Relaxed crystal structures

MgMnGe (Pnma), relaxed in r2SCAN:
{"group": "Pnma", "cell": {"a": 6.791, "b": 4.081, "c": 7.572}, "sites": [["Mg", "4c", 0.4745, 0.25, 0.676], ["Mn", "4c", 0.3644, 0.25, 0.0595], ["Ge", "4c", 0.2352, 0.25, 0.3758]]}

MgMnSn (Pnma), relaxed in r2SCAN:
{"group": "Pnma", "cell": {"a": 7.426, "b": 4.258, "c": 8.088}, "sites": [["Mg", "4c", 0.4631, 0.25, 0.6862], ["Mn", "4c", 0.3791, 0.25, 0.06], ["Sn", "4c", 0.2503, 0.25, 0.3784]]}

CaMnGe (Pnma), relaxed in r2SCAN:
{"group": "Pnma", "cell": {"a": 7.32, "b": 4.332, "c": 7.953}, "sites": [["Ca", "4c", 0.4877, 0.25, 0.6833], ["Mn", "4c", 0.3639, 0.25, 0.0624], ["Ge", "4c", 0.2181, 0.25, 0.3888]]}

YMnGa (Pnma), relaxed in r2SCAN:
{"group": "Pnma", "cell": {"a": 7.133, "b": 4.392, "c": 7.859}, "sites": [["Y", "4c", 0.4931, 0.25, 0.6971], ["Mn", "4c", 0.3384, 0.25, 0.0697], ["Ga", "4c", 0.2182, 0.25, 0.3989]]}

MgMnGe (Pnma), relaxed in r2SCAN:
{"group": "Pnma", "cell": {"a": 8.752, "b": 4.371, "c": 6.208}, "sites": [["Mg", "4c", 0.3697, 0.25, 0.5024], ["Mn", "4c", 0.3821, 0.25, -0.0019], ["Ge", "4c", 0.1234, 0.25, 0.2565]]}

MgMnSi (Pnma), relaxed in r2SCAN:
{"group": "Pnma", "cell": {"a": 6.645, "b": 4.031, "c": 7.347}, "sites": [["Mg", "4c", 0.4808, 0.25, 0.6768], ["Mn", "4c", 0.3597, 0.25, 0.0597], ["Si", "4c", 0.226, 0.25, 0.3762]]}

MnPdTe (Pnma), relaxed in r2SCAN:
{"group": "Pnma", "cell": {"a": 7.284, "b": 4.744, "c": 7.028}, "sites": [["Mn", "4c", 0.5747, 0.25, 0.7188], ["Pd", "4c", 0.4077, 0.25, 0.056], ["Te", "4c", 0.2879, 0.25, 0.443]]}

SmMnGa (Pnma), relaxed in r2SCAN:
{"group": "Pnma", "cell": {"a": 7.304, "b": 4.474, "c": 7.827}, "sites": [["Sm", "4c", 0.4962, 0.25, 0.699], ["Mn", "4c", 0.3354, 0.25, 0.0736], ["Ga", "4c", 0.2099, 0.25, 0.4013]]}

LuMnGa (Pnma), relaxed in r2SCAN:
{"group": "Pnma", "cell": {"a": 6.917, "b": 4.298, "c": 7.787}, "sites": [["Lu", "4c", 0.4897, 0.25, 0.6938], ["Mn", "4c", 0.3421, 0.25, 0.0656], ["Ga", "4c", 0.2252, 0.25, 0.394]]}
